Relaxed structures from a DFT study of interstitial Cl in a stack of amorphous Al2O3 between Mo(110) electrodes

They can include metastable forms and reference structures, such as a clean host or a free molecule. Learned potentials proposed many of the starting structures, and made any amorphous part.

A periodic cell (Al66ClMo80O99), relaxed in r2SCAN:
246
Lattice="10.3305 0 0 -0.961 10.8722 0 0.2817 -0.5914 27.2371" pbc="T T T"
Mo 1.265 0.734 0.018
Mo 8.745 4.194 0.023
Mo 3.199 8.202 0.002
Mo 5.472 10.563 0.041
Mo 8.946 1.423 0.053
Mo 3.644 2.817 0.066
Mo 6.107 4.966 0.096
Mo 0.829 6.147 0.051
Mo 8.549 6.858 0.052
Mo 7.032 8.642 2.121
Mo 4.382 9.332 2.145
Mo 1.773 9.97 2.142
Mo 7.781 0.5 2.183
Mo 5.109 1.183 2.177
Mo 2.49 1.826 2.153
Mo -0.131 2.511 2.189
Mo 7.528 3.179 2.2
Mo 4.89 3.893 2.168
Mo 2.266 4.537 2.178
Mo -0.346 5.179 2.185
Mo 7.306 5.942 2.203
Mo 4.633 6.599 2.201
Mo 2.005 7.23 2.174
Mo -0.626 7.925 2.193
Mo -0.857 10.651 2.188
Mo 3.932 0.139 4.381
Mo 1.301 0.786 4.407
Mo 8.972 1.486 4.415
Mo 6.337 2.176 4.398
Mo 3.687 2.849 4.411
Mo 1.056 3.5 4.387
Mo 8.742 4.205 4.42
Mo 6.093 4.887 4.422
Mo 3.455 5.554 4.41
Mo 0.817 6.23 4.406
Mo 8.489 6.928 4.376
Mo 5.838 7.619 4.408
Mo 3.208 8.292 4.413
Mo 0.584 8.949 4.402
Mo 8.245 9.645 4.415
Mo 5.615 10.321 4.389
Mo 5.175 1.12 6.606
Mo 2.501 1.833 6.639
Mo -0.131 2.513 6.634
Mo -0.346 5.205 6.602
Mo 7.278 5.894 6.624
Mo 4.66 6.621 6.633
Mo -0.618 7.937 6.612
Mo 7.032 8.646 6.629
Mo 4.401 9.303 6.636
Mo 1.769 9.971 6.636
Mo -0.89 10.686 6.586
Mo 7.785 0.482 6.653
Mo 7.581 3.208 6.651
Mo 4.922 3.86 6.676
Mo 2.269 4.571 6.656
Mo 2.009 7.259 6.661
Mo 8.566 6.88 8.654
Mo 0.483 9.081 8.711
Mo 3.917 0.121 8.789
Mo 9.157 1.475 8.791
Mo 3.768 2.725 8.776
Mo 0.986 3.558 8.838
Mo 3.375 5.448 8.771
Mo 5.782 7.578 8.755
Mo 3.188 8.159 8.843
Mo 1.351 0.752 8.895
Mo 6.304 2.103 8.919
Mo 8.816 4.255 8.862
Mo 5.993 4.94 8.878
Mo 5.654 10.392 8.914
Mo 8.244 9.626 8.952
Mo 0.698 6.354 9.052
O 7.198 3.709 9.981
O 2.738 3.842 10.157
O 1.392 8.084 10.232
O 9.818 3.064 10.281
O 4.37 7.761 10.741
O 1.214 0.97 10.976
O 3.022 10.629 10.98
Al 7.829 0.532 11.06
Al 4.987 1.384 11.14
Al 8.266 7.753 11.064
Al 9.485 10.413 11.148
O 5.515 4.971 11.198
Al 4.444 9.512 11.194
Cl 1.468 5.813 11.42
Al 6.934 3.996 11.743
Al 5.278 6.593 11.673
O 3.48 1.936 11.916
O 7.987 2.188 11.91
Al 2.566 3.403 11.89
Al 2.552 0.318 11.985
O 6.9 7.237 12.058
Al 0.836 7.972 12.063
Al 9.566 3.17 12.213
O 8.549 4.712 12.157
O 0.493 9.706 12.159
O 9.082 -0.121 12.303
O 9.466 7.393 12.417
O 0.959 3.358 12.649
O 5.887 1.035 12.737
O 4.029 9.455 12.955
O 6.271 3.507 13.364
O 3.239 4.108 13.403
Al 8.965 5.912 13.366
O 4.845 6.923 13.382
Al 7.375 2.073 13.627
O 1.812 7.716 13.621
O 2.978 0.227 13.756
Al 6.571 7.383 13.822
Al 4.786 0.237 13.872
Al 3.569 8.06 13.88
O 8.988 2.892 14.036
Al 7.915 10.344 14.002
Al 1.564 4.264 14.197
O 0.127 5.554 14.241
Al 4.753 3.697 14.264
O 6.99 8.94 14.269
O 7.6 6.116 14.527
O 7.74 0.686 14.711
O 10.427 -0.298 14.922
Al 1.148 6.781 15.035
Al 1.882 -0.113 15.093
O 4.583 2.149 15.119
O 0.986 3.127 15.351
O 5.157 5.064 15.353
O 2.374 5.563 15.352
O 4.384 10.425 15.363
O 3.799 7.864 15.622
Al 9.527 3.254 15.722
O 1.685 9.393 15.921
Al 3.903 6.119 16.022
Al 6.924 -0.11 16.137
Al 6.803 5.324 16.147
O 2.059 1.154 16.3
O 7.878 3.833 16.287
Al 9.855 -0.037 16.618
Al 3.735 1.625 16.572
O 0.452 7.089 16.656
Al 3.505 9.46 16.651
O 7.452 9.873 16.709
O 9.72 1.733 16.91
Al 1.364 2.718 17.124
O 6.692 6.856 17.072
O 6.795 1.231 17.309
O 0.181 4.157 17.299
Al 0.848 8.678 17.387
O 4.249 0.291 17.564
Al 6.707 8.502 17.643
O 5.193 9.525 17.566
O -0.291 10.019 17.602
O 3.158 2.916 17.692
Al 6.956 2.951 17.68
O 5.968 4.378 17.717
O 4.001 6.193 17.727
Al 0.397 5.747 17.915
O 2.606 8.675 18.105
Al 5.717 0.31 18.642
Al 9.509 1.929 18.699
Al 5.301 5.57 18.84
O 8.261 3.161 18.948
O 1.731 6.199 19.003
Al 3.243 7.196 18.985
O 0.849 2.332 19.076
O 9.365 0.27 19.209
O 9.533 5.974 19.188
O 0.353 8.437 19.191
O 5.576 2.162 19.259
Al 3.997 2.971 19.258
O 7.347 8.543 19.312
Al -0.558 9.954 19.448
Al 2.194 9.656 19.65
Al 8.384 4.786 19.687
O 4.925 7.187 19.739
O 3.987 4.625 19.851
O 1.88 -0.058 20.046
O 3.749 10.304 19.952
O 6.926 0.271 20.062
O 6.723 5.365 20.064
Al 0.797 7.042 20.308
Al 7.394 10.111 20.377
Al 1.59 1.622 20.514
Al 6.449 7.582 20.623
O 2.338 8.173 20.607
O 3.259 2.14 20.678
Al 6.527 1.868 20.893
O 9.035 9.826 21.158
O 9.098 4.58 21.348
Al 3.236 5.047 21.415
Al 4.743 10.076 21.391
O 8.125 2.008 21.515
O 6.277 9.147 21.463
O 5.671 3.312 21.621
O -0.35 7.461 21.636
O 1.918 6.14 21.684
Al 6.187 4.999 21.936
O 0.584 2.05 21.965
O 7.292 6.623 22.017
Al 9.351 2.983 22.113
O 4.62 5.869 22.146
O 5.416 0.863 22.157
Al 4.214 2.441 22.242
Al 9.005 6.146 22.167
Al 2.633 7.729 22.367
O 3.897 8.975 22.509
O 2.953 3.749 22.574
Al -0.459 9.07 22.585
O 1.38 -0.279 23.428
O 1.22 8.31 23.502
O 8.397 8.878 23.647
Al 0.685 1.322 23.657
O 9.272 3.495 23.798
O 6.165 4.734 23.782
O 8.947 6.15 23.91
O 4.388 2.185 24.016
Al 4.778 5.989 23.963
O 5.844 7.42 24.036
O 5.758 10.241 23.984
Al 5.498 0.721 24.066
O 9.301 0.95 24.063
O 3.32 7.144 24.079
Al 7.593 7.315 24.125
Al 4.615 8.789 24.199
Al 7.49 10.283 24.241
Al 2.382 3.94 24.265
O 1.173 5.296 24.451
O 6.726 1.97 24.715
O 1.486 2.488 24.713
Al 1.513 9.821 24.707
O 3.315 10.262 24.7
Al 5.478 3.425 24.862
O 3.903 4.668 24.913
Al 9.754 4.872 24.91
Al 1.667 7.021 24.878
Al 8.471 2.359 24.967
O 7.754 7.435 25.938
O 4.93 8.482 26.03
O 7.518 10.158 26
Mo 1.289 2.81 27.049
Mo 4.162 -0.355 27.079
Mo 3.763 4.997 27.117
Mo 0.875 8.387 27.144
Mo 6.571 1.711 27.159
Mo 6.103 7.05 27.196
Mo 8.607 8.947 27.216

A periodic cell (Al66ClMo80O99), relaxed in r2SCAN:
246
Lattice="10.3305 0 0 -0.961 10.8722 0 0.2817 -0.5914 27.2371" pbc="T T T"
Mo 1.253 0.727 0.018
Mo 8.733 4.19 0.022
Mo 0.819 6.144 0.046
Mo 3.187 8.195 0.002
Mo 5.463 10.558 0.042
Mo 8.936 1.42 0.054
Mo 3.633 2.81 0.067
Mo 6.099 4.962 0.091
Mo 8.54 6.854 0.05
Mo 7.016 8.634 2.118
Mo 4.369 9.32 2.147
Mo 1.759 9.962 2.143
Mo 7.766 0.492 2.183
Mo 5.094 1.174 2.176
Mo 2.474 1.815 2.152
Mo -0.144 2.502 2.189
Mo 7.511 3.172 2.197
Mo 4.874 3.883 2.169
Mo 2.252 4.526 2.177
Mo -0.359 5.17 2.184
Mo 7.289 5.934 2.201
Mo 4.62 6.588 2.198
Mo 1.992 7.221 2.174
Mo -0.639 7.917 2.189
Mo -0.87 10.639 2.189
Mo 3.918 0.125 4.384
Mo 1.287 0.774 4.412
Mo 8.96 1.474 4.413
Mo 6.32 2.169 4.399
Mo 3.672 2.837 4.407
Mo 1.046 3.49 4.386
Mo 8.724 4.197 4.411
Mo 6.07 4.88 4.42
Mo 3.437 5.543 4.415
Mo 0.802 6.223 4.398
Mo 8.469 6.923 4.366
Mo 5.821 7.61 4.409
Mo 3.196 8.279 4.414
Mo 0.572 8.935 4.41
Mo 8.232 9.638 4.413
Mo 5.602 10.31 4.383
Mo 5.157 1.107 6.589
Mo 2.485 1.815 6.641
Mo -0.149 2.506 6.63
Mo 7.556 3.198 6.643
Mo 2.253 4.556 6.645
Mo -0.383 5.198 6.564
Mo 7.259 5.887 6.607
Mo -0.631 7.937 6.611
Mo 7.016 8.641 6.615
Mo 4.388 9.29 6.644
Mo 1.762 9.952 6.644
Mo 9.442 10.661 6.604
Mo 7.775 0.474 6.654
Mo 4.895 3.861 6.681
Mo 4.632 6.606 6.655
Mo 1.994 7.237 6.674
Mo 8.505 6.872 8.627
Mo 3.92 0.102 8.813
Mo 9.154 1.463 8.793
Mo 3.762 2.699 8.75
Mo 0.929 3.622 8.823
Mo 8.773 4.244 8.844
Mo 5.79 7.561 8.771
Mo 3.208 8.203 8.837
Mo 0.488 9.027 8.757
Mo 1.353 0.71 8.878
Mo 6.297 2.113 8.907
Mo 5.956 4.955 8.917
Mo 3.345 5.433 8.856
Mo 0.679 6.298 8.912
Mo 5.659 10.426 8.887
Mo 8.241 9.617 8.956
O 7.184 3.699 9.98
O 2.63 3.722 10.084
O 9.794 3.052 10.263
O 1.229 7.858 10.328
O 4.61 7.936 10.663
O 3.989 -0.192 10.998
Al 7.832 0.549 11.049
O 1.197 1.013 10.973
Al 4.976 1.443 11.146
Al 8.258 7.72 11.052
Al 9.482 10.447 11.136
O 5.577 4.986 11.209
Al 4.502 9.627 11.24
Cl 2.786 5.953 11.478
Al 5.206 6.6 11.683
Al 6.959 3.997 11.753
O 3.469 2.015 11.892
O 7.988 2.21 11.9
Al 2.632 3.549 11.89
Al 2.548 0.397 11.982
O 8.563 4.723 12.148
O 6.906 7.204 12.057
Al 0.807 8.049 12.092
Al 9.598 3.209 12.175
O 0.49 9.765 12.17
O 9.089 -0.085 12.299
O 9.517 7.327 12.367
O 0.978 3.631 12.556
O 5.876 1.059 12.734
O 4.011 9.488 12.968
O 6.305 3.513 13.391
Al 8.972 5.903 13.373
O 4.867 6.977 13.412
O 3.262 4.004 13.53
Al 7.412 2.084 13.62
O 1.785 7.734 13.613
O 2.978 0.285 13.755
Al 6.595 7.394 13.807
Al 4.786 0.298 13.908
Al 3.563 8.088 13.889
O 9.042 2.886 14.003
Al 7.934 10.369 13.993
Al 1.585 4.299 14.211
O 7.048 8.944 14.245
Al 4.797 3.666 14.315
O 0.125 5.578 14.265
O 7.613 6.122 14.529
O 7.749 0.699 14.71
O 10.44 -0.277 14.92
Al 1.142 6.808 15.046
Al 1.892 -0.092 15.091
O 4.648 2.094 15.142
O 1 3.122 15.322
O 2.378 5.598 15.348
O 5.173 5.062 15.37
O 4.4 10.412 15.364
O 3.783 7.874 15.632
Al 9.55 3.262 15.7
O 1.688 9.407 15.916
Al 3.916 6.129 16.019
Al 6.932 -0.098 16.139
Al 6.824 5.343 16.142
O 2.076 1.166 16.306
O 7.896 3.834 16.258
Al 9.863 -0.029 16.615
Al 3.752 1.62 16.589
O 0.449 7.105 16.664
Al 3.516 9.462 16.657
O 7.457 9.885 16.705
O 9.735 1.742 16.902
Al 1.379 2.727 17.109
O 6.707 6.878 17.051
O 6.8 1.241 17.312
O 0.206 4.167 17.274
Al 0.852 8.69 17.389
O 4.255 0.284 17.575
Al 6.716 8.512 17.643
O 5.202 9.532 17.575
O -0.285 10.03 17.604
O 3.176 2.924 17.688
Al 6.988 2.963 17.656
O 6.007 4.394 17.719
O 4.011 6.189 17.728
Al 0.396 5.754 17.911
O 2.609 8.677 18.107
Al 5.725 0.313 18.651
Al 9.523 1.933 18.692
O 8.278 3.166 18.932
Al 5.301 5.557 18.852
O 1.73 6.201 19.002
Al 3.247 7.194 18.983
O 0.861 2.34 19.072
O 9.37 0.278 19.21
O 9.522 5.97 19.172
O 0.352 8.44 19.191
O 5.567 2.157 19.271
Al 3.993 2.964 19.268
O 7.35 8.549 19.316
Al -0.556 9.956 19.45
Al 8.382 4.783 19.688
O 4.931 7.181 19.742
Al 2.2 9.659 19.654
O 3.983 4.62 19.852
O 1.882 -0.057 20.047
O 3.755 10.302 19.958
O 6.93 0.278 20.069
O 6.719 5.341 20.075
Al 0.801 7.048 20.31
Al 7.397 10.119 20.38
Al 1.584 1.622 20.515
Al 6.447 7.593 20.627
O 2.338 8.174 20.608
O 3.252 2.138 20.685
Al 6.517 1.872 20.899
O 9.036 9.832 21.16
O 9.108 4.587 21.346
Al 3.23 5.044 21.419
Al 4.743 10.078 21.401
O 8.116 2.029 21.51
O 6.279 9.155 21.468
O 5.656 3.311 21.63
O -0.353 7.464 21.632
O 1.914 6.141 21.683
Al 6.18 4.997 21.937
O 0.576 2.049 21.963
O 7.288 6.626 22.011
Al 9.349 2.99 22.113
O 4.613 5.867 22.148
O 5.41 0.862 22.163
Al 4.204 2.439 22.25
Al 9 6.151 22.165
Al 2.631 7.728 22.369
O 3.895 8.971 22.511
O 2.943 3.747 22.577
Al -0.463 9.071 22.587
O 1.374 -0.28 23.43
O 1.215 8.309 23.501
O 8.392 8.877 23.646
Al 0.676 1.32 23.657
O 9.265 3.495 23.798
O 6.16 4.734 23.783
O 8.94 6.151 23.907
O 4.377 2.182 24.022
Al 4.772 5.988 23.965
O 5.838 7.419 24.036
O 5.749 10.239 23.985
Al 5.488 0.718 24.073
O 9.291 0.948 24.059
O 3.314 7.142 24.08
Al 7.587 7.315 24.127
Al 4.607 8.787 24.202
Al 7.481 10.28 24.24
Al 2.373 3.937 24.27
O 1.165 5.294 24.451
O 6.717 1.968 24.715
O 1.476 2.485 24.713
Al 1.505 9.819 24.709
O 3.306 10.258 24.7
Al 5.47 3.424 24.862
O 3.896 4.666 24.914
Al 9.746 4.872 24.909
Al 1.66 7.019 24.879
Al 8.462 2.357 24.966
O 7.746 7.432 25.938
O 4.919 8.477 26.031
O 7.506 10.155 25.998
Mo 4.152 -0.365 27.084
Mo 1.277 2.806 27.051
Mo 3.753 4.991 27.119
Mo 0.866 8.382 27.144
Mo 6.559 1.705 27.159
Mo 6.093 7.041 27.194
Mo 8.593 8.944 27.218

A periodic cell (Al66ClMo80O99), relaxed in r2SCAN:
246
Lattice="10.3305 0 0 -0.961 10.8722 0 0.2817 -0.5914 27.2371" pbc="T T T"
Mo 1.27 0.696 0.017
Mo 8.747 4.161 0.025
Mo 0.83 6.111 0.033
Mo 8.554 6.827 0.047
Mo 5.48 10.532 0.041
Mo 8.943 1.393 0.052
Mo 3.654 2.777 0.059
Mo 6.124 4.932 0.09
Mo 2.492 1.782 2.148
Mo 7.036 8.604 2.12
Mo 4.385 9.292 2.14
Mo 1.773 9.928 2.14
Mo 7.788 0.457 2.182
Mo 5.112 1.14 2.178
Mo -0.126 2.464 2.184
Mo 7.535 3.134 2.198
Mo 4.894 3.845 2.161
Mo 2.268 4.492 2.162
Mo -0.343 5.135 2.177
Mo 7.305 5.899 2.195
Mo 4.637 6.559 2.185
Mo 2.006 7.189 2.163
Mo -0.625 7.883 2.186
Mo -0.852 10.609 2.188
Mo 3.931 0.09 4.384
Mo 1.305 0.731 4.413
Mo 8.985 1.429 4.422
Mo 6.341 2.127 4.4
Mo 3.692 2.797 4.399
Mo 1.063 3.451 4.375
Mo 8.744 4.15 4.399
Mo 6.099 4.837 4.407
Mo 3.46 5.507 4.388
Mo 0.82 6.182 4.385
Mo 8.499 6.881 4.366
Mo 5.844 7.573 4.394
Mo 3.209 8.248 4.403
Mo 0.585 8.905 4.401
Mo 8.251 9.6 4.416
Mo 5.617 10.276 4.388
Mo 5.165 1.085 6.599
Mo 2.505 1.78 6.636
Mo -0.124 2.454 6.623
Mo 7.585 3.153 6.649
Mo 2.283 4.512 6.611
Mo -0.358 5.153 6.564
Mo 7.29 5.844 6.593
Mo 4.671 6.578 6.603
Mo 2.007 7.209 6.614
Mo -0.631 7.896 6.61
Mo 7.049 8.601 6.611
Mo 4.398 9.257 6.62
Mo -0.856 10.597 6.634
Mo 7.787 0.418 6.679
Mo 4.925 3.806 6.671
Mo 1.773 9.91 6.657
Mo 8.536 6.847 8.646
Mo 3.355 5.434 8.74
Mo 5.837 7.527 8.725
Mo 3.962 0.1 8.783
Mo 9.162 1.412 8.801
Mo 3.76 2.732 8.768
Mo 0.994 3.484 8.823
Mo 8.778 4.181 8.824
Mo 0.688 6.187 8.778
Mo 3.156 8.08 8.808
Mo 1.382 0.711 8.872
Mo 6.311 2.065 8.936
Mo 6.008 4.927 8.87
Mo 0.611 8.944 8.854
Mo 5.665 10.369 8.864
Mo 8.286 9.599 8.981
O 7.191 3.694 9.983
O 2.73 3.901 10.142
O 9.811 3.063 10.267
O 4.552 7.745 10.609
O 2.019 8.515 10.703
O 3.915 -0.01 11.018
O 1.193 1.049 10.96
Al 7.816 0.616 11.07
Al 8.33 7.849 11.083
Al 3.671 9.254 11.101
Al 4.989 1.455 11.193
O 5.555 5.014 11.175
Cl 1.236 5.945 11.202
Al 9.476 10.488 11.177
Al 6.955 4.025 11.747
Al 5.384 6.641 11.659
O 7.973 2.265 11.922
Al 2.587 3.557 11.887
Al 2.499 0.505 12.042
O 3.492 2.095 11.964
O 8.561 4.772 12.15
O 6.992 7.255 12.082
Al 0.886 8.129 12.126
Al 9.577 3.234 12.212
O 9.049 -0.04 12.309
O 0.439 9.857 12.289
O 9.508 7.497 12.451
O 0.975 3.474 12.631
O 5.909 1.016 12.747
O 3.851 9.38 12.88
Al 8.981 5.988 13.347
O 4.888 6.972 13.345
O 6.254 3.545 13.357
O 3.239 4.272 13.4
Al 7.37 2.125 13.647
O 1.807 7.689 13.65
Al 4.803 0.107 13.774
O 3.013 0.333 13.784
Al 6.602 7.437 13.832
Al 3.56 8 13.9
O 9.002 2.936 14.027
Al 7.914 10.407 14.007
Al 1.567 4.322 14.213
O 0.121 5.584 14.25
Al 4.748 3.795 14.277
O 6.962 9.014 14.261
O 7.633 6.178 14.535
O 7.75 0.75 14.732
O 10.428 -0.247 14.925
Al 1.889 -0.066 15.092
Al 1.123 6.801 15.068
O 4.585 2.344 15.232
O 0.994 3.159 15.344
O 5.177 5.174 15.344
O 4.393 10.437 15.316
O 2.359 5.599 15.415
O 3.811 7.885 15.634
Al 9.534 3.308 15.713
O 1.681 9.422 15.909
Al 6.919 -0.066 16.131
Al 6.818 5.392 16.146
Al 3.901 6.15 16.068
O 2.047 1.186 16.316
O 7.876 3.879 16.264
Al 9.859 0.006 16.617
Al 3.72 1.693 16.582
Al 3.502 9.5 16.64
O 0.421 7.127 16.673
O 7.45 9.924 16.71
O 9.728 1.776 16.916
Al 1.34 2.743 17.13
O 6.723 6.92 17.06
O 6.79 1.27 17.311
O 0.165 4.195 17.285
Al 0.844 8.714 17.386
O 4.254 0.326 17.529
Al 6.955 2.999 17.638
Al 6.711 8.553 17.643
O 5.187 9.567 17.552
O -0.302 10.045 17.608
O 3.111 2.942 17.736
O 5.98 4.434 17.715
O 4.011 6.227 17.765
Al 0.385 5.777 17.921
O 2.601 8.704 18.099
Al 5.7 0.348 18.634
Al 9.486 1.955 18.704
O 8.242 3.188 18.93
Al 5.29 5.574 18.879
O 1.726 6.226 18.999
Al 3.24 7.232 19.008
O 0.815 2.373 19.103
O 9.352 0.297 19.215
O 9.528 5.992 19.206
O 0.357 8.47 19.2
O 5.539 2.178 19.272
Al 3.963 2.981 19.284
O 7.335 8.583 19.323
Al -0.575 9.976 19.451
Al 8.374 4.797 19.692
Al 2.17 9.671 19.652
O 4.928 7.204 19.772
O 3.974 4.636 19.871
O 3.726 10.327 19.942
O 1.862 -0.034 20.047
O 6.903 0.292 20.058
O 6.712 5.343 20.085
Al 0.787 7.057 20.306
Al 7.382 10.152 20.385
Al 1.563 1.641 20.523
Al 6.444 7.629 20.641
O 2.341 8.183 20.603
O 3.232 2.151 20.702
Al 6.503 1.887 20.89
O 9.023 9.849 21.163
O 9.093 4.589 21.353
Al 3.221 5.053 21.434
Al 4.722 10.095 21.383
O 8.108 2.026 21.5
O 6.271 9.189 21.48
O 5.648 3.317 21.64
O -0.357 7.479 21.633
O 1.905 6.153 21.686
Al 6.175 5.006 21.936
O 0.565 2.056 21.979
O 7.287 6.645 22.012
Al 9.336 2.99 22.116
O 5.398 0.869 22.165
O 4.608 5.872 22.159
Al 8.998 6.16 22.158
Al 4.194 2.444 22.257
Al 2.629 7.736 22.367
O 3.892 8.98 22.506
O 2.937 3.756 22.592
Al -0.471 9.082 22.583
O 1.369 -0.278 23.43
O 1.216 8.312 23.503
O 8.39 8.873 23.646
Al 0.669 1.321 23.663
O 9.258 3.487 23.805
O 6.166 4.743 23.785
O 8.944 6.147 23.901
O 4.372 2.185 24.031
Al 4.774 5.993 23.969
O 5.839 7.424 24.036
O 5.746 10.242 24.001
Al 5.484 0.719 24.072
O 9.285 0.941 24.063
O 3.315 7.147 24.081
Al 7.588 7.308 24.122
Al 4.606 8.789 24.199
Al 7.478 10.273 24.241
Al 2.377 3.933 24.286
O 1.167 5.289 24.462
O 6.714 1.97 24.712
O 1.476 2.48 24.723
Al 1.502 9.818 24.707
O 3.304 10.254 24.701
Al 5.474 3.426 24.86
O 3.903 4.668 24.916
Al 9.742 4.867 24.906
Al 1.659 7.018 24.873
Al 8.458 2.347 24.97
O 7.753 7.405 25.935
O 4.917 8.465 26.032
O 7.523 10.126 25.997
Mo 1.298 2.774 27.042
Mo 4.169 -0.396 27.076
Mo 3.77 4.965 27.115
Mo 0.874 8.359 27.141
Mo 6.573 1.672 27.157
Mo 6.098 7.017 27.188
Mo 3.474 7.57 27.232
Mo 8.605 8.912 27.215
